Relaxed structures: P63/mmc BN(0001) on F-43m InAs(111)A

12 cells of BN(0001) on 4 of InAs(111)A, with [01-10] along [10-1]; the film is strained by −0.7% and −0.7% in the plane and +0.0% along its normal. The learned potential PET-MAD placed the film on the substrate, for up to three pairs of terminations. DFT then relaxed up to 6 Å on each side of the interface, with the rest of the substrate held and the rest of the film rigid, and the same atoms of each slab alone.

The interface (28 As, 72 B, 28 In and 72 N atoms), relaxed in r2SCAN+rVV10:
200
Lattice="8.6093 0 0 -4.3047 7.4559 0 0 0 56" pbc="T T F"
In 0.003 7.455 6.654
As 0 2.475 7.684
As 4.303 2.349 8.163
As -2.032 6.274 8.164
As 2.045 6.272 8.161
In 0.004 0.141 8.86
In -2.024 3.646 8.857
In 2.021 3.648 8.862
In 0.009 7.454 9.504
As -2.154 3.729 11.559
As 2.155 3.73 11.561
As 4.305 7.451 11.559
As 4.305 0.002 11.992
In 2.152 1.243 12.519
In 6.457 1.243 12.519
In 0 4.971 12.519
In 4.305 4.971 12.519
As 2.152 1.243 15.155
As 6.457 1.243 15.155
As 0 4.971 15.155
As 4.305 4.971 15.155
In 0 2.485 16.033
In 4.305 2.485 16.033
In -2.152 6.213 16.033
In 2.152 6.213 16.033
As 0 2.485 18.669
As 4.305 2.485 18.669
As -2.152 6.213 18.669
As 2.152 6.213 18.669
In 0 0 19.548
In 4.305 0 19.548
In -2.152 3.728 19.548
In 2.152 3.728 19.548
As 0 0 22.184
As 4.305 0 22.184
As -2.152 3.728 22.184
As 2.152 3.728 22.184
In 2.152 1.243 23.063
In 6.457 1.243 23.063
In 0 4.971 23.063
In 4.305 4.971 23.063
As 2.139 1.232 25.695
As 6.461 1.226 25.696
As -0.013 4.968 25.723
As 4.295 4.967 25.696
In -0.006 2.463 26.629
In 4.304 2.471 26.556
In -2.183 6.216 26.634
In 2.159 6.209 26.633
As 4.31 2.454 29.244
As -0.001 2.137 29.299
As 2.43 6.347 29.306
As -2.486 6.379 29.302
In -1.992 3.818 29.416
In 1.99 3.793 29.419
In -0.023 7.229 29.419
B 5.723 2.402 32.748
N 6.445 3.648 32.709
N 2.138 3.652 32.709
B 3.577 3.65 32.749
N -0.014 4.892 32.748
N -0.015 7.379 32.709
N 2.138 1.167 32.759
B 3.57 1.17 32.75
N 6.442 1.163 32.757
B 7.879 1.161 32.773
N -0.015 2.406 32.803
B 1.417 2.405 32.757
N 4.291 2.408 32.785
B -0.726 3.646 32.754
B 1.422 4.899 32.756
N 4.293 4.891 32.761
B 5.726 4.896 32.76
N -2.164 6.134 32.806
B -0.734 6.133 32.756
N 2.14 6.136 32.805
B 3.576 6.135 32.774
B -2.883 7.378 32.773
B 1.425 7.376 32.757
N 4.293 7.377 32.784
B 2.133 1.136 36.058
N 3.568 1.132 36.054
B 6.438 1.133 36.057
N 7.872 1.133 36.059
B -0.021 2.377 36.056
N 1.414 2.377 36.056
B 4.284 2.376 36.055
N 5.72 2.375 36.054
N -0.739 3.62 36.055
B 2.132 3.62 36.058
N 3.567 3.62 36.054
B 6.436 3.619 36.058
B -0.021 4.862 36.056
N 1.413 4.862 36.054
B 4.285 4.862 36.058
N 5.72 4.862 36.055
B -2.174 6.106 36.056
N -0.74 6.104 36.055
B 2.133 6.103 36.056
N 3.567 6.105 36.059
N -2.889 7.349 36.059
B -0.02 7.346 36.058
N 1.415 7.346 36.056
B 4.285 7.347 36.06
N 2.131 1.13 39.374
B 3.566 1.13 39.374
N 6.436 1.13 39.374
B 7.871 1.13 39.374
N -0.021 2.373 39.374
B 1.414 2.373 39.374
N 4.283 2.373 39.374
B 5.718 2.373 39.374
B -0.739 3.615 39.374
N 2.131 3.615 39.374
B 3.566 3.615 39.374
N 6.436 3.615 39.374
N -0.021 4.858 39.374
B 1.414 4.858 39.374
N 4.283 4.858 39.374
B 5.718 4.858 39.374
N -2.174 6.101 39.374
B -0.739 6.101 39.374
N 2.131 6.101 39.374
B 3.566 6.101 39.374
B -2.891 7.343 39.374
N -0.021 7.343 39.374
B 1.413 7.343 39.374
N 4.283 7.343 39.374
B 2.131 1.13 42.609
N 3.566 1.13 42.609
B 6.436 1.13 42.609
N 7.871 1.13 42.609
B -0.021 2.373 42.609
N 1.414 2.373 42.609
B 4.283 2.373 42.609
N 5.718 2.373 42.609
N -0.739 3.615 42.609
B 2.131 3.615 42.609
N 3.566 3.615 42.609
B 6.436 3.615 42.609
B -0.021 4.858 42.609
N 1.414 4.858 42.609
B 4.283 4.858 42.609
N 5.718 4.858 42.609
B -2.174 6.101 42.609
N -0.739 6.101 42.609
B 2.131 6.101 42.609
N 3.566 6.101 42.609
N -2.891 7.343 42.609
B -0.021 7.343 42.609
N 1.413 7.343 42.609
B 4.283 7.343 42.609
N 2.132 1.118 45.945
B 3.567 1.118 45.944
N 6.437 1.118 45.945
B 7.872 1.118 45.944
N -0.02 2.361 45.945
B 1.415 2.361 45.944
N 4.285 2.361 45.945
B 5.72 2.361 45.944
B -0.737 3.604 45.944
N 2.132 3.604 45.945
B 3.567 3.604 45.944
N 6.437 3.604 45.945
N -0.02 4.846 45.945
B 1.415 4.846 45.944
N 4.285 4.846 45.945
B 5.72 4.846 45.944
N -2.172 6.089 45.945
B -0.737 6.089 45.944
N 2.132 6.089 45.945
B 3.567 6.089 45.944
B -2.889 7.332 45.944
N -0.02 7.332 45.945
B 1.415 7.332 45.944
N 4.285 7.332 45.945
B 2.138 1.124 49.279
N 3.573 1.124 49.278
B 6.443 1.124 49.279
N 7.877 1.124 49.278
B -0.014 2.367 49.279
N 1.42 2.367 49.278
B 4.29 2.367 49.279
N 5.725 2.367 49.278
N -0.732 3.61 49.278
B 2.138 3.61 49.279
N 3.573 3.61 49.278
B 6.443 3.61 49.279
B -0.014 4.852 49.279
N 1.42 4.852 49.278
B 4.29 4.852 49.279
N 5.725 4.852 49.278
B -2.167 6.095 49.279
N -0.732 6.095 49.278
B 2.138 6.095 49.279
N 3.573 6.095 49.278
N -2.884 7.337 49.278
B -0.014 7.338 49.279
N 1.421 7.337 49.278
B 4.29 7.338 49.279

The strained slab of P63/mmc BN(0001) alone (72 B and 72 N atoms), relaxed in r2SCAN+rVV10:
144
Lattice="8.6093 0 0 -4.3047 7.4559 0 0 0 30.24" pbc="T T F"
N 2.141 1.105 6.836
B 3.576 1.105 6.835
N 6.446 1.105 6.836
B 7.881 1.105 6.835
N -0.011 2.348 6.836
B 1.424 2.348 6.835
N 4.293 2.348 6.836
B 5.728 2.348 6.835
B -0.729 3.59 6.835
N 2.141 3.59 6.836
B 3.576 3.59 6.835
N 6.445 3.591 6.836
N -0.012 4.833 6.836
B 1.424 4.833 6.835
N 4.293 4.833 6.836
B 5.728 4.833 6.835
N -2.164 6.076 6.836
B -0.729 6.076 6.836
N 2.141 6.076 6.836
B 3.576 6.076 6.835
B -2.881 7.319 6.835
N -0.011 7.318 6.836
B 1.424 7.318 6.835
N 4.293 7.319 6.836
B 2.128 1.11 10.156
N 3.563 1.11 10.155
B 6.433 1.11 10.156
N 7.868 1.11 10.155
B -0.024 2.353 10.156
N 1.411 2.353 10.156
B 4.281 2.353 10.156
N 5.715 2.353 10.155
N -0.742 3.595 10.155
B 2.128 3.595 10.156
N 3.563 3.595 10.155
B 6.433 3.595 10.156
B -0.024 4.838 10.156
N 1.411 4.838 10.156
B 4.281 4.838 10.156
N 5.716 4.838 10.155
B -2.176 6.081 10.156
N -0.741 6.081 10.155
B 2.128 6.081 10.156
N 3.563 6.081 10.156
N -2.894 7.323 10.155
B -0.024 7.324 10.156
N 1.411 7.323 10.155
B 4.281 7.324 10.156
N 2.128 1.115 13.501
B 3.563 1.115 13.501
N 6.433 1.115 13.501
B 7.868 1.115 13.501
N -0.024 2.358 13.501
B 1.411 2.358 13.501
N 4.28 2.358 13.501
B 5.715 2.358 13.501
B -0.742 3.601 13.501
N 2.128 3.601 13.501
B 3.563 3.601 13.501
N 6.433 3.601 13.501
N -0.024 4.843 13.501
B 1.411 4.843 13.501
N 4.28 4.843 13.501
B 5.715 4.843 13.501
N -2.176 6.086 13.501
B -0.742 6.086 13.501
N 2.128 6.086 13.501
B 3.563 6.086 13.501
B -2.894 7.329 13.501
N -0.024 7.329 13.501
B 1.411 7.329 13.501
N 4.28 7.329 13.501
B 2.128 1.115 16.735
N 3.563 1.115 16.735
B 6.433 1.115 16.735
N 7.868 1.115 16.735
B -0.024 2.358 16.735
N 1.411 2.358 16.735
B 4.28 2.358 16.735
N 5.715 2.358 16.735
N -0.742 3.601 16.735
B 2.128 3.601 16.735
N 3.563 3.601 16.735
B 6.433 3.601 16.735
B -0.024 4.843 16.735
N 1.411 4.843 16.735
B 4.28 4.843 16.735
N 5.715 4.843 16.735
B -2.176 6.086 16.735
N -0.742 6.086 16.735
B 2.128 6.086 16.735
N 3.563 6.086 16.735
N -2.894 7.329 16.735
B -0.024 7.329 16.735
N 1.411 7.329 16.735
B 4.28 7.329 16.735
N 2.13 1.104 20.071
B 3.565 1.104 20.071
N 6.434 1.104 20.071
B 7.869 1.104 20.071
N -0.023 2.346 20.071
B 1.412 2.347 20.071
N 4.282 2.346 20.071
B 5.717 2.347 20.071
B -0.74 3.589 20.071
N 2.13 3.589 20.071
B 3.565 3.589 20.071
N 6.434 3.589 20.071
N -0.023 4.832 20.071
B 1.412 4.832 20.071
N 4.282 4.832 20.071
B 5.717 4.832 20.071
N -2.175 6.074 20.071
B -0.74 6.074 20.071
N 2.129 6.074 20.071
B 3.565 6.074 20.071
B -2.892 7.317 20.071
N -0.023 7.317 20.071
B 1.412 7.317 20.071
N 4.282 7.317 20.071
B 2.135 1.11 23.405
N 3.57 1.11 23.404
B 6.44 1.11 23.405
N 7.875 1.11 23.404
B -0.017 2.353 23.405
N 1.418 2.352 23.404
B 4.287 2.353 23.405
N 5.722 2.352 23.404
N -0.735 3.595 23.404
B 2.135 3.595 23.405
N 3.57 3.595 23.404
B 6.44 3.595 23.405
B -0.017 4.838 23.405
N 1.418 4.838 23.404
B 4.287 4.838 23.405
N 5.722 4.838 23.404
B -2.169 6.08 23.405
N -0.735 6.08 23.404
B 2.135 6.08 23.405
N 3.57 6.08 23.404
N -2.887 7.323 23.404
B -0.017 7.323 23.405
N 1.418 7.323 23.404
B 4.287 7.323 23.405

The interface (28 As, 72 B, 28 In and 72 N atoms), relaxed in r2SCAN+rVV10:
200
Lattice="8.6093 0 0 -4.3047 7.4559 0 0 0 57.6" pbc="T T F"
As 4.307 2.415 7.207
As -2.089 6.244 7.206
As 2.097 6.245 7.207
In 2.574 3.971 8.383
In 6.053 3.959 8.375
In 4.309 6.977 8.375
In 0.003 7.455 8.372
As 0 0.017 10.967
As -2.137 3.715 10.971
As 2.136 3.714 10.973
As 0 7.451 11.002
In 2.167 1.229 11.855
In 6.443 1.23 11.856
In -0.002 4.984 11.856
In 4.304 4.97 11.866
As 2.152 1.243 14.491
As 6.457 1.243 14.491
As 0 4.971 14.491
As 4.305 4.971 14.491
In 0 2.485 15.37
In 4.305 2.485 15.37
In -2.152 6.213 15.37
In 2.152 6.213 15.37
As 0 2.485 18.006
As 4.305 2.485 18.006
As -2.152 6.213 18.006
As 2.152 6.213 18.006
In 0 0 18.884
In 4.305 0 18.884
In -2.152 3.728 18.884
In 2.152 3.728 18.884
As 0 0 21.521
As 4.305 0 21.521
As -2.152 3.728 21.521
As 2.152 3.728 21.521
In 2.152 1.243 22.399
In 6.457 1.243 22.399
In 0 4.971 22.399
In 4.305 4.971 22.399
As 2.152 1.243 25.035
As 6.457 1.243 25.035
As 0 4.971 25.035
As 4.305 4.971 25.035
In 4.288 2.469 25.934
In -2.152 6.226 25.94
In 2.196 6.218 25.882
In -0.006 2.479 25.971
As 1.075 6.207 28.289
As 4.049 2.299 28.59
As -2.397 6.367 28.598
As -0.269 2.38 28.671
In 6.127 3.804 28.814
In 1.978 3.831 29.114
In 3.733 7.174 29.064
In 3.735 0.188 30.598
As 2.029 6.032 30.698
B 7.853 0.6 33.84
N -0.039 1.843 33.812
B 1.396 1.842 33.842
B 5.701 1.849 33.846
B -0.751 3.087 33.808
N 2.113 3.085 33.841
B 3.548 3.087 33.844
N 6.423 3.088 33.8
N -0.035 4.33 33.836
N 4.266 4.33 33.83
B 5.7 4.329 33.815
N -2.189 5.572 33.832
N 4.267 6.813 33.847
N 2.114 0.6 33.878
B 3.548 0.603 33.892
N 6.417 0.606 33.868
N 4.266 1.844 33.868
B 1.399 4.33 33.858
B -0.753 5.572 33.867
N 2.115 5.574 33.902
B 3.549 5.571 33.86
B -2.909 6.814 33.853
N -0.038 6.815 33.922
B 1.397 6.818 33.903
B 2.108 0.627 37.139
N 3.543 0.627 37.144
B 6.411 0.627 37.142
N 7.846 0.627 37.139
B -0.046 1.869 37.136
N 1.389 1.869 37.137
B 4.259 1.87 37.14
N 5.694 1.87 37.139
N -0.762 3.113 37.133
B 2.108 3.11 37.139
N 3.542 3.113 37.138
B 6.412 3.111 37.134
B -0.044 4.355 37.137
N 1.39 4.353 37.14
B 4.262 4.354 37.137
N 5.697 4.355 37.134
B -2.198 5.599 37.138
N -0.763 5.597 37.14
B 2.108 5.596 37.141
N 3.543 5.596 37.14
N -2.916 6.841 37.138
B -0.044 6.84 37.144
N 1.391 6.839 37.146
B 4.259 6.84 37.139
N 2.066 0.579 40.377
B 3.501 0.579 40.377
N 6.371 0.579 40.377
B 7.806 0.579 40.377
N -0.086 1.822 40.377
B 1.349 1.822 40.377
N 4.218 1.822 40.377
B 5.653 1.822 40.377
B -0.804 3.064 40.377
N 2.066 3.064 40.377
B 3.501 3.064 40.377
N 6.371 3.064 40.377
N -0.086 4.307 40.377
B 1.349 4.307 40.377
N 4.218 4.307 40.377
B 5.653 4.307 40.377
N -2.239 5.55 40.377
B -0.804 5.55 40.377
N 2.066 5.55 40.377
B 3.501 5.55 40.377
B -2.956 6.792 40.377
N -0.086 6.792 40.377
B 1.349 6.792 40.377
N 4.218 6.792 40.377
B 2.066 0.579 43.611
N 3.501 0.579 43.611
B 6.371 0.579 43.611
N 7.806 0.579 43.611
B -0.086 1.822 43.611
N 1.349 1.822 43.611
B 4.218 1.822 43.611
N 5.653 1.822 43.611
N -0.804 3.064 43.611
B 2.066 3.064 43.611
N 3.501 3.064 43.611
B 6.371 3.064 43.611
B -0.086 4.307 43.611
N 1.349 4.307 43.611
B 4.218 4.307 43.611
N 5.653 4.307 43.611
B -2.239 5.55 43.611
N -0.804 5.55 43.611
B 2.066 5.55 43.611
N 3.501 5.55 43.611
N -2.956 6.792 43.611
B -0.086 6.792 43.611
N 1.349 6.792 43.611
B 4.218 6.792 43.611
N 2.067 0.567 46.947
B 3.503 0.567 46.946
N 6.372 0.567 46.947
B 7.807 0.567 46.946
N -0.085 1.81 46.947
B 1.35 1.81 46.946
N 4.22 1.81 46.947
B 5.655 1.81 46.946
B -0.802 3.053 46.946
N 2.067 3.053 46.947
B 3.503 3.053 46.946
N 6.372 3.053 46.947
N -0.085 4.295 46.947
B 1.35 4.295 46.946
N 4.22 4.295 46.947
B 5.655 4.295 46.946
N -2.237 5.538 46.947
B -0.802 5.538 46.946
N 2.067 5.538 46.947
B 3.503 5.538 46.946
B -2.954 6.781 46.946
N -0.085 6.781 46.947
B 1.35 6.781 46.946
N 4.22 6.781 46.947
B 2.073 0.573 50.281
N 3.508 0.573 50.28
B 6.378 0.573 50.281
N 7.813 0.573 50.28
B -0.079 1.816 50.281
N 1.356 1.816 50.28
B 4.226 1.816 50.281
N 5.66 1.816 50.28
N -0.797 3.059 50.28
B 2.073 3.059 50.281
N 3.508 3.059 50.28
B 6.378 3.059 50.281
B -0.079 4.301 50.281
N 1.356 4.301 50.28
B 4.226 4.301 50.281
N 5.66 4.301 50.28
B -2.232 5.544 50.281
N -0.797 5.544 50.28
B 2.073 5.544 50.281
N 3.508 5.544 50.28
N -2.949 6.786 50.28
B -0.079 6.787 50.281
N 1.356 6.786 50.28
B 4.226 6.787 50.281
